Relaxed surfaces of Hf2Ni9Ge (R3m)

Miller indices refer to the conventional cell with roughly a = 4.7 Å, c = 23.2 Å. A slab's termination, or an adsorbate's site, needn't be the most stable one. Unless it was free, the lattice is the bulk crystal's, which may come from another functional.

A (0001) slab (2 Ge, 4 Hf and 18 Ni atoms), relaxed in r2SCAN with the first 8 atoms held:
24
Lattice="4.7535 0 0 -2.3768 4.1167 0 0 0 28.7086" pbc="T T F"
Ni 0 0 11.756
Hf 0 2.744 12.236
Ni 1.185 0.684 13.664
Ni 3.569 0.684 13.664
Ni 2.377 2.748 13.664
Ni 0 2.744 15.044
Ge 2.377 1.372 15.516
Hf 0 0 16.11
Ge 0 2.744 7.743
Ni 0 0 7.823
Hf 2.377 1.372 8.622
Ni 0 1.37 9.88
Ni -1.19 3.431 9.88
Ni 1.19 3.431 9.88
Ni 2.377 1.372 11.326
Ni -1.174 2.067 17.425
Ni 1.174 2.067 17.425
Ni 0 4.1 17.425
Ni 0 0 18.911
Ni 0 2.744 19.306
Hf 2.377 1.372 19.745
Ni 0 1.354 21.147
Ni -1.204 3.439 21.147
Ni 1.204 3.439 21.147

A (0001) slab (4 Ge, 8 Hf and 36 Ni atoms), relaxed in r2SCAN with the first 22 atoms held:
48
Lattice="4.7535 0 0 0 8.2334 0 0 0 30.0889" pbc="T T F"
Ni 0 0 11.756
Ni 2.377 4.117 11.756
Hf 0 2.744 12.236
Hf 2.377 6.861 12.236
Ni 1.185 0.684 13.664
Ni 3.569 0.684 13.664
Ni 2.377 2.748 13.664
Ni 1.192 4.801 13.664
Ni 3.562 4.801 13.664
Ni 0 6.865 13.664
Ni 0 2.744 15.044
Ni 2.377 6.861 15.044
Ge 2.377 1.372 15.516
Ge 0 5.489 15.516
Hf 0 0 16.11
Hf 2.377 4.117 16.11
Ni 1.173 2.067 17.422
Ni 3.581 2.067 17.422
Ni 0 4.099 17.422
Ni 1.204 6.184 17.422
Ni 3.549 6.184 17.422
Ni 2.377 8.215 17.422
Ni 0 0.034 7.829
Ge 2.377 6.971 7.787
Ge 0 2.623 7.85
Hf 2.377 1.382 8.691
Hf 0 5.509 8.652
Ni 1.202 3.454 9.838
Ni 3.551 3.454 9.838
Ni 2.377 5.483 9.822
Ni 0 1.374 9.937
Ni 1.184 7.555 9.899
Ni 3.569 7.555 9.899
Ni 0 5.495 11.323
Ni 2.377 1.371 11.364
Ni 0 -0.001 18.904
Ni 2.377 4.135 18.921
Ni 0 2.737 19.341
Ni 2.377 6.867 19.318
Hf 2.377 1.38 19.666
Hf 0 5.497 19.766
Ni 2.377 5.478 21.144
Ni 1.218 3.422 21.195
Ni 3.535 3.422 21.195
Ni 1.183 7.61 21.177
Ni 3.57 7.61 21.177
Ni 0 1.387 21.31
Ni 2.377 1.387 22.058

A (10-11) slab (3 Ge, 6 Hf and 27 Ni atoms), relaxed in r2SCAN with the first 12 atoms held:
36
Lattice="4.7535 0 0 -2.3768 7.6682 0 0 0 26.3874" pbc="T T F"
Ge 2.377 7.661 11.55
Ni 2.377 3.577 12.293
Ni 0 2.117 12.577
Ni -1.185 5.963 12.559
Ni 1.185 5.963 12.559
Hf 2.377 0.824 12.794
Ni 0 4.208 13.573
Ni 0 0.021 14.335
Ni 1.173 2.481 14.575
Ni 3.581 2.481 14.575
Ni 0 6.33 14.578
Hf 2.377 4.926 14.837
Ge 0 6.958 7.543
Ni 2.377 1.373 8.454
Ni -1.176 5.227 8.502
Ni 1.176 5.227 8.502
Ni 0 2.913 8.675
Hf 0 0.047 8.769
Ni 2.377 3.474 9.469
Ni 0 6.958 10.259
Ni 1.207 1.726 10.503
Ni 3.547 1.726 10.503
Ni 2.377 5.604 10.494
Hf 0 4.219 10.851
Ge 2.377 0.725 15.587
Ni 0 4.314 16.36
Ni 2.377 2.897 16.626
Ni -1.205 6.679 16.617
Ni 1.205 6.679 16.617
Hf 0 1.549 16.86
Ni 2.377 4.936 17.766
Ni 2.377 0.78 18.1
Ni 1.17 3.063 18.608
Ni 3.583 3.063 18.608
Hf 0 5.667 18.608
Ni 2.377 7.292 18.62

A (01-12) slab (3 Ge, 6 Hf and 27 Ni atoms), relaxed in r2SCAN with the first 12 atoms held:
36
Lattice="4.7535 0 0 0 8.0281 0 0 0 25.1885" pbc="T T F"
Ni 1.204 0.615 11.369
Ni 3.549 0.615 11.369
Ni 2.377 2.613 11.375
Ni 1.192 4.639 11.384
Ni 3.562 4.639 11.384
Ge 0 6.614 11.37
Hf 0 2.594 12.828
Hf 2.377 6.704 12.863
Ni 2.377 3.937 13.313
Ni 0 7.93 13.329
Ni 2.377 1.306 13.82
Ni 0 5.233 13.788
Ge 2.377 0.058 7.275
Ni 1.154 2.047 7.592
Ni 3.6 2.047 7.592
Ni 0 4.047 7.596
Ni 1.183 6.124 7.574
Ni 3.571 6.124 7.574
Hf 0 0.076 8.978
Hf 2.377 4.033 9.027
Ni 2.377 1.274 9.444
Ni 0 5.378 9.442
Ni 0 2.714 9.882
Ni 2.377 6.663 9.941
Ni 0 1.225 15.244
Ge 2.377 5.234 15.244
Ni 1.167 3.247 15.25
Ni 3.587 3.247 15.25
Ni 1.174 7.22 15.251
Ni 3.579 7.22 15.251
Hf 2.377 1.219 16.578
Hf 0 5.256 16.794
Ni 0 2.558 17.25
Ni 2.377 3.954 17.281
Ni 2.377 6.562 17.285
Ni 0 7.934 17.272

A (10-14) slab (8 Ge, 16 Hf and 72 Ni atoms), relaxed in r2SCAN with the first 28 atoms held:
96
Lattice="9.3299 0 0 0 9.5071 0 0 0 28.3697" pbc="T T F"
Hf 2.494 2.377 12.475
Hf 7.076 2.377 12.535
Hf 2.494 7.13 12.475
Hf 7.076 7.13 12.535
Ni 0.113 1.192 13.361
Ni 4.76 1.173 13.361
Ni 0.113 3.562 13.361
Ni 4.76 3.581 13.361
Ni 0.113 5.945 13.361
Ni 4.76 5.926 13.361
Ni 0.113 8.315 13.361
Ni 4.76 8.334 13.361
Ni 2.439 0 14.212
Ni 7.178 0 14.158
Ni 2.439 4.754 14.212
Ni 7.178 4.754 14.158
Ni 1.321 2.377 15.021
Ge 3.627 2.377 15.044
Ni 5.987 2.377 15.047
Ni 8.303 2.377 15.037
Ni 1.321 7.13 15.021
Ge 3.627 7.13 15.044
Ni 5.987 7.13 15.047
Ni 8.303 7.13 15.037
Hf 4.916 0 15.804
Hf 4.916 4.754 15.804
Hf 0.168 0 15.864
Hf 0.168 4.754 15.864
Ni 2.353 0 7.987
Ni 6.985 4.754 7.95
Ge 8.052 2.472 8.117
Ge 8.052 7.035 8.117
Ni 1.01 2.239 8.378
Ni 3.467 2.189 8.382
Ni 5.701 2.529 8.437
Ni 5.701 6.978 8.437
Ni 1.01 7.269 8.378
Ni 3.467 7.318 8.382
Hf 9.261 0 9.199
Hf 0.042 4.754 9.214
Hf 4.65 0 9.351
Hf 4.664 4.754 9.353
Ni 7.023 1.201 9.937
Ni 2.323 3.538 9.941
Ni 2.323 5.969 9.941
Ni 7.023 8.306 9.937
Ni 2.273 1.212 10.075
Ni 7.09 3.544 10.057
Ni 7.09 5.963 10.057
Ni 2.273 8.295 10.075
Ni 0.025 2.422 10.894
Ni 4.768 2.391 10.867
Ni 0.025 7.085 10.894
Ni 4.768 7.116 10.867
Ge 1.186 0 11.728
Ni 3.549 0 11.739
Ni 5.886 0 11.683
Ni 8.215 0 11.656
Ge 1.235 4.754 11.698
Ni 3.556 4.754 11.696
Ni 5.897 4.754 11.724
Ni 8.255 4.754 11.7
Ni 2.53 1.174 16.71
Ni 7.182 1.213 16.689
Ni 2.516 3.568 16.662
Ni 7.181 3.556 16.725
Ni 2.516 5.939 16.662
Ni 7.181 5.951 16.725
Ni 2.53 8.333 16.71
Ni 7.182 8.294 16.689
Ni 0.231 2.376 17.482
Ni 0.231 7.131 17.482
Ni 4.873 2.375 17.561
Ni 4.873 7.132 17.561
Ge 6.024 0 18.325
Ni 8.426 0 18.321
Ni 1.335 4.754 18.312
Ni 3.731 4.754 18.29
Ni 1.387 0 18.447
Ni 3.747 0 18.432
Ge 6.013 4.754 18.453
Ni 8.37 4.754 18.493
Hf 2.56 2.37 19.046
Hf 2.56 7.138 19.046
Hf 7.351 2.374 19.121
Hf 7.351 7.133 19.121
Ni 0.114 1.218 20.026
Ni 5.114 1.245 20.034
Ni 0.397 3.523 20.026
Ni 4.749 3.523 20.017
Ni 0.397 5.984 20.026
Ni 4.749 5.985 20.017
Ni 0.114 8.289 20.026
Ni 5.114 8.262 20.034
Ni 7.238 0 20.423
Ni 2.56 4.754 20.385
